Relaxed structures from a DFT study of the reaction Al(CH3)3(g) → Al(CH3)2* + CH3* (dissociative adsorption; Al(CH3)2 goes to the As atom and CH3 to the Ga atom) at two bonded surface atoms (bare Ga and bare As) on clean GaAs(110)

They can include metastable forms and reference structures, such as a clean host or a free molecule. Learned potentials proposed many of the starting structures, and made any amorphous part.

A slab (AlAs30C3Ga30H21), relaxed in r2SCAN+rVV10 with the first 24 atoms held:
85
Lattice="11.9806 0 0 0 11.2954 0 0 0 27.5" pbc="T T F"
H 0 0.529 6.033
H 3.994 0.529 6.033
H 7.987 0.529 6.033
H 1.997 3.73 6
H 5.99 3.73 6
H 9.984 3.73 6
H 0 6.176 6.033
H 3.994 6.176 6.033
H 7.987 6.176 6.033
H 1.997 9.378 6
H 5.99 9.378 6
H 9.984 9.378 6
As 0 1.412 7.282
As 3.994 1.412 7.282
As 7.987 1.412 7.282
Ga 1.997 2.824 7.282
Ga 5.99 2.824 7.282
Ga 9.984 2.824 7.282
As 0 7.06 7.282
As 3.994 7.06 7.282
As 7.987 7.06 7.282
Ga 1.997 8.472 7.282
Ga 5.99 8.472 7.282
Ga 9.984 8.472 7.282
Ga 3.993 5.573 9.243
Ga 7.99 5.576 9.246
Ga 11.978 5.576 9.246
Ga 0 11.22 9.241
Ga 3.994 11.218 9.239
Ga 7.987 11.219 9.242
As 1.995 4.163 9.291
As 5.992 4.163 9.291
As 9.984 4.161 9.292
As 1.996 9.808 9.29
As 5.991 9.808 9.29
As 9.984 9.808 9.295
As 3.993 1.323 11.262
As 7.991 1.315 11.269
As 11.977 1.315 11.269
Ga 1.989 2.738 11.257
Ga 5.998 2.738 11.257
Ga 9.984 2.744 11.264
As 3.993 6.958 11.266
As 7.99 6.965 11.273
As 11.977 6.965 11.273
Ga 1.996 8.378 11.251
Ga 5.991 8.378 11.251
Ga 9.984 8.392 11.269
As 1.995 4.191 13.24
As 5.993 4.192 13.24
As 1.991 9.788 13.241
As 5.996 9.788 13.241
As 9.984 4.189 13.252
As 9.984 9.82 13.274
Ga 0.012 11.23 13.326
Ga 3.993 11.193 13.281
Ga 7.974 11.23 13.326
Ga 3.994 5.617 13.351
Ga 7.989 5.62 13.356
Ga 11.978 5.619 13.356
Ga 1.919 2.391 14.821
Ga 6.068 2.392 14.821
Ga 9.983 2.358 14.809
Ga 9.984 7.99 14.856
Ga 1.996 8.065 14.971
Ga 5.99 8.068 14.973
As 3.994 1.258 15.372
As 8.005 1.148 15.496
As 11.962 1.148 15.496
As 3.994 6.785 15.483
As 7.991 6.803 15.515
As 11.976 6.803 15.515
H 2.295 9.898 16.022
H 5.706 9.908 16.016
C 2.377 9.845 17.122
C 5.616 9.836 17.114
H 5.413 8.808 17.432
H 2.561 8.818 17.457
H 1.418 10.182 17.517
H 6.577 10.153 17.521
Al 4 10.96 17.491
C 4.007 0.915 18.997
H 3.127 1.563 19
H 4.89 1.561 18.994
H 4.01 0.377 19.951

A slab (AlAs30C3Ga30H21), relaxed in r2SCAN+rVV10 with the first 24 atoms held:
85
Lattice="11.9806 0 0 0 11.2954 0 0 0 27.5" pbc="T T F"
H 0 0.529 6.033
H 3.994 0.529 6.033
H 7.987 0.529 6.033
H 1.997 3.73 6
H 5.99 3.73 6
H 9.984 3.73 6
H 0 6.176 6.033
H 3.994 6.176 6.033
H 7.987 6.176 6.033
H 1.997 9.378 6
H 5.99 9.378 6
H 9.984 9.378 6
As 0 1.412 7.282
As 3.994 1.412 7.282
As 7.987 1.412 7.282
Ga 1.997 2.824 7.282
Ga 5.99 2.824 7.282
Ga 9.984 2.824 7.282
As 0 7.06 7.282
As 3.994 7.06 7.282
As 7.987 7.06 7.282
Ga 1.997 8.472 7.282
Ga 5.99 8.472 7.282
Ga 9.984 8.472 7.282
Ga 3.991 5.577 9.244
Ga 7.993 5.578 9.249
Ga 11.979 5.578 9.246
Ga 3.998 11.213 9.234
Ga 7.983 11.215 9.237
Ga 11.979 11.216 9.239
As 1.995 4.161 9.289
As 5.991 4.167 9.288
As 9.986 4.159 9.293
As 1.996 9.807 9.299
As 5.99 9.801 9.293
As 9.982 9.809 9.293
Ga 1.983 2.72 11.242
Ga 6.002 2.737 11.247
As 3.996 1.32 11.256
As 7.989 1.308 11.264
As 11.972 1.302 11.272
Ga 9.98 2.737 11.262
As 3.995 6.966 11.264
As 7.993 6.975 11.269
As 11.977 6.974 11.268
Ga 2 8.387 11.275
Ga 5.994 8.387 11.268
Ga 9.983 8.4 11.272
As 1.991 4.187 13.205
As 6.004 4.221 13.209
As 9.963 4.193 13.241
Ga 4.033 11.164 13.249
Ga 3.99 5.617 13.339
Ga 11.968 5.6 13.327
As 6.004 9.737 13.28
As 2.002 9.793 13.302
As 9.977 9.815 13.289
Ga 0.005 11.22 13.336
Ga 7.951 11.213 13.314
Ga 7.986 5.664 13.369
Ga 1.882 2.418 14.802
Ga 6.111 2.447 14.794
Ga 9.992 2.374 14.803
Ga 2.02 7.926 14.871
Ga 9.965 7.972 14.866
Ga 5.978 8.207 15.232
As 4.009 1.334 15.29
As 8.009 1.165 15.479
As 11.958 1.152 15.507
As 4.006 6.729 15.479
As 7.975 6.806 15.532
As 11.971 6.775 15.491
H 4.597 9.797 16.13
H 6.281 10.396 16.639
C 5.526 9.612 16.68
H 1.957 10.073 16.754
Al 4.138 11.269 17.424
H 5.395 9.12 17.642
C 2.437 10.338 17.705
H 1.707 10.944 18.248
H 2.578 9.411 18.27
H 6.114 1.295 18.403
C 5.145 0.951 18.774
H 4.595 1.833 19.115
H 5.336 0.33 19.655

A slab (AlAs30C3Ga30H21), relaxed in r2SCAN+rVV10 with the first 24 atoms held:
85
Lattice="11.9806 0 0 0 11.2954 0 0 0 27.5" pbc="T T F"
H 0 0.529 6.033
H 3.994 0.529 6.033
H 7.987 0.529 6.033
H 1.997 3.73 6
H 5.99 3.73 6
H 9.984 3.73 6
H 0 6.176 6.033
H 3.994 6.176 6.033
H 7.987 6.176 6.033
H 1.997 9.378 6
H 5.99 9.378 6
H 9.984 9.378 6
As 0 1.412 7.282
As 3.994 1.412 7.282
As 7.987 1.412 7.282
Ga 1.997 2.824 7.282
Ga 5.99 2.824 7.282
Ga 9.984 2.824 7.282
As 0 7.06 7.282
As 3.994 7.06 7.282
As 7.987 7.06 7.282
Ga 1.997 8.472 7.282
Ga 5.99 8.472 7.282
Ga 9.984 8.472 7.282
Ga -0.001 5.569 9.239
Ga 4 5.57 9.242
Ga 7.985 5.567 9.238
Ga -0.001 11.223 9.243
Ga 3.993 11.223 9.24
Ga 7.986 11.226 9.243
As 2 4.16 9.294
As 5.99 4.152 9.303
As 9.984 4.159 9.292
As 1.996 9.81 9.291
As 5.99 9.81 9.29
As 9.982 9.813 9.289
Ga 1.989 8.373 11.249
Ga 5.998 8.369 11.244
As 3.997 1.325 11.263
As 7.987 1.322 11.265
As 11.978 1.324 11.267
Ga 1.993 2.743 11.269
Ga 5.996 2.748 11.293
Ga 9.979 2.747 11.269
As 3.993 6.96 11.268
As 7.993 6.955 11.262
As 11.971 6.96 11.26
Ga 9.983 8.387 11.252
As 1.988 9.815 13.236
As 6.038 9.799 13.237
As 9.986 9.828 13.238
Ga 4.029 11.152 13.24
As 5.987 4.15 13.289
As 1.988 4.201 13.253
As 9.969 4.169 13.276
Ga 4.015 5.594 13.338
Ga 7.965 5.59 13.331
Ga 11.962 5.601 13.33
Ga 11.979 11.248 13.326
Ga 8.002 11.27 13.335
Ga 9.943 2.326 14.844
Ga 1.921 2.377 14.815
Ga 1.985 8 14.813
Ga 5.998 7.993 14.825
Ga 9.992 8.009 14.811
Ga 6.015 2.571 15.144
As 3.948 1.159 15.302
As 7.964 1.122 15.482
As 11.954 1.146 15.493
As 3.986 6.831 15.484
As 8.001 6.818 15.484
As 11.977 6.808 15.488
H 6.981 4.159 16.567
C 6.006 3.795 16.909
H 5.328 4.65 16.867
H 2.746 4.044 17.092
Al 4.568 2.253 17.497
C 2.993 3.342 17.898
H 6.237 3.559 17.961
H 2.112 2.721 18.086
H 6.322 0.539 18.261
C 5.431 0.992 18.703
H 3.148 3.955 18.793
H 4.749 0.179 18.966
H 5.739 1.473 19.638
